Relaxed structures: R-3m SmSI(0001) on P42/mnm NiF2(100)

4 cells of SmSI(0001) on 5 of NiF2(100), with [1-210] along [010]; the film is strained by +1.4% and −3.1% in the plane and +1.0% along its normal. The learned potential PET-MAD placed the film on the substrate, for up to three pairs of terminations. DFT then relaxed up to 6 Å on each side of the interface, with the rest of the substrate held and the rest of the film rigid, and the same atoms of each slab alone.

The interface (80 F, 16 I, 40 Ni, 16 S and 16 Sm atoms), relaxed in r2SCAN+rVV10:
168
Lattice="0 4.6184 0 -15.2888 0 0 0 0 53.76" pbc="T T F"
F -12.232 1.661 7.183
F -9.174 1.661 7.183
F -6.116 1.661 7.183
F -3.059 1.661 7.183
F -0.001 1.661 7.183
Ni -13.761 2.248 8.159
Ni -10.703 2.248 8.159
Ni -7.645 2.248 8.159
Ni -4.587 2.248 8.159
Ni -1.53 2.248 8.159
F -12.232 3.317 9.01
F -9.174 3.317 9.01
F -6.116 3.317 9.01
F -3.059 3.317 9.01
F -0.001 3.317 9.01
F -13.761 0.944 9.6
F -10.703 0.944 9.6
F -7.646 0.944 9.6
F -4.588 0.944 9.6
F -1.53 0.944 9.6
Ni -12.232 0.002 10.48
Ni -9.175 0.002 10.48
Ni -6.117 0.002 10.48
Ni -3.059 0.002 10.48
Ni -0.001 0.002 10.48
F -13.761 3.695 11.366
F -10.703 3.695 11.366
F -7.645 3.695 11.366
F -4.588 3.695 11.366
F -1.53 3.695 11.366
F -12.231 1.394 11.875
F -9.173 1.394 11.875
F -6.115 1.394 11.875
F -3.058 1.394 11.875
F 0 1.394 11.875
Ni -13.76 2.309 12.768
Ni -10.702 2.309 12.768
Ni -7.644 2.309 12.768
Ni -4.587 2.309 12.768
Ni -1.529 2.309 12.768
F -12.231 3.22 13.679
F -9.173 3.22 13.679
F -6.115 3.22 13.679
F -3.058 3.22 13.679
F 0 3.22 13.679
F -13.76 0.911 14.166
F -10.702 0.911 14.166
F -7.644 0.911 14.166
F -4.587 0.911 14.166
F -1.529 0.911 14.166
Ni -12.231 0 15.077
Ni -9.173 0 15.077
Ni -6.115 0 15.077
Ni -3.058 0 15.077
Ni 0 0 15.077
F -13.76 3.707 15.988
F -10.702 3.707 15.988
F -7.644 3.707 15.988
F -4.587 3.707 15.988
F -1.529 3.707 15.988
F -12.231 1.398 16.476
F -9.173 1.398 16.476
F -6.115 1.398 16.476
F -3.058 1.398 16.476
F 0 1.398 16.476
Ni -13.76 2.309 17.387
Ni -10.702 2.309 17.387
Ni -7.644 2.309 17.387
Ni -4.587 2.309 17.387
Ni -1.529 2.309 17.387
F -12.231 3.22 18.298
F -9.173 3.22 18.298
F -6.115 3.22 18.298
F -3.058 3.22 18.298
F 0 3.22 18.298
F -13.76 0.911 18.785
F -10.702 0.911 18.785
F -7.644 0.911 18.785
F -4.587 0.911 18.785
F -1.529 0.911 18.785
Ni -12.231 0 19.696
Ni -9.173 0 19.696
Ni -6.115 0 19.696
Ni -3.058 0 19.696
Ni 0 0 19.696
F -13.762 3.69 20.583
F -10.702 3.688 20.584
F -7.642 3.689 20.584
F -4.587 3.691 20.591
F -1.528 3.692 20.592
F -12.232 1.381 21.121
F -9.168 1.38 21.121
F -6.107 1.38 21.122
F -3.058 1.377 21.127
F -0.005 1.382 21.119
Ni -13.765 2.32 22.002
Ni -10.7 2.322 22.009
Ni -7.635 2.319 22.006
Ni -4.583 2.319 22.018
Ni -1.531 2.318 22.017
F -12.241 3.279 22.857
F -9.159 3.279 22.856
F -6.113 3.276 22.89
F -3.057 3.269 22.892
F 0.001 3.278 22.881
F -13.76 1.009 23.471
F -10.698 1.011 23.484
F -7.637 1.004 23.474
F -4.582 0.995 23.484
F -1.53 0.994 23.482
Ni -15.281 4.612 24.329
Ni -12.23 4.605 24.304
Ni -9.168 4.601 24.307
Ni -6.116 4.611 24.34
Ni -3.055 4.594 24.344
F -10.703 3.784 25.142
F -1.51 3.852 25.238
F -13.745 3.937 25.285
F -7.655 3.929 25.288
F -4.594 3.872 25.265
I -14.394 2.228 28.127
I -6.729 2.231 28.123
I -10.549 4.605 28.18
I -2.916 4.594 28.163
Sm -9.273 2.257 30.169
Sm -1.633 2.253 30.165
Sm -13.105 4.574 30.161
Sm -5.454 4.574 30.157
S -11.877 2.265 30.943
S -4.23 2.264 30.946
S -8.045 4.566 30.947
S -0.407 4.562 30.948
S -9.207 2.259 33
S -1.563 2.259 33
S -13.03 4.568 33
S -5.385 4.568 33
Sm -11.796 2.258 33.786
Sm -4.152 2.258 33.786
Sm -7.974 4.568 33.786
Sm -0.33 4.568 33.786
I -14.326 2.261 35.807
I -6.682 2.261 35.807
I -10.504 4.57 35.807
I -2.86 4.57 35.807
I -9.277 2.258 39.147
I -1.632 2.258 39.147
I -13.099 4.567 39.147
I -5.454 4.567 39.147
Sm -11.803 2.259 41.17
Sm -4.159 2.259 41.17
Sm -7.981 4.568 41.17
Sm -0.337 4.568 41.17
S -14.394 2.259 41.955
S -6.75 2.259 41.955
S -10.572 4.568 41.955
S -2.927 4.568 41.955
S -11.729 2.26 43.958
S -4.085 2.26 43.958
S -7.907 4.569 43.958
S -0.262 4.569 43.958
Sm -14.319 2.259 44.697
Sm -6.675 2.259 44.697
Sm -10.497 4.568 44.697
Sm -2.853 4.568 44.697
I -9.202 2.262 46.66
I -1.557 2.262 46.66
I -13.024 4.571 46.66
I -5.38 4.571 46.66

The strained slab of R-3m SmSI(0001) alone (16 I, 16 S and 16 Sm atoms), relaxed in r2SCAN+rVV10:
48
Lattice="0 4.6184 0 -15.2888 0 0 0 0 32" pbc="T T F"
I -14.376 2.253 6.662
I -6.732 2.253 6.662
I -10.554 4.563 6.662
I -2.91 4.563 6.662
Sm -9.273 2.253 8.681
Sm -1.628 2.253 8.681
Sm -13.095 4.562 8.681
Sm -5.45 4.562 8.681
S -11.868 2.253 9.469
S -4.223 2.253 9.469
S -8.046 4.562 9.469
S -0.401 4.562 9.469
S -9.199 2.254 11.524
S -1.555 2.254 11.524
S -13.021 4.563 11.524
S -5.377 4.563 11.524
Sm -11.788 2.253 12.31
Sm -4.144 2.253 12.31
Sm -7.966 4.563 12.31
Sm -0.322 4.563 12.31
I -14.318 2.256 14.331
I -6.674 2.256 14.331
I -10.496 4.565 14.331
I -2.852 4.565 14.331
I -9.268 2.253 17.671
I -1.624 2.253 17.671
I -13.091 4.562 17.671
I -5.446 4.562 17.671
Sm -11.795 2.254 19.694
Sm -4.151 2.254 19.694
Sm -7.973 4.563 19.694
Sm -0.329 4.563 19.694
S -14.386 2.254 20.479
S -6.741 2.254 20.479
S -10.564 4.563 20.479
S -2.919 4.563 20.479
S -11.721 2.255 22.481
S -4.076 2.255 22.481
S -7.899 4.565 22.481
S -0.254 4.565 22.481
Sm -14.311 2.254 23.221
Sm -6.667 2.254 23.221
Sm -10.489 4.563 23.221
Sm -2.845 4.563 23.221
I -9.194 2.257 25.184
I -1.549 2.257 25.184
I -13.016 4.566 25.184
I -5.372 4.566 25.184
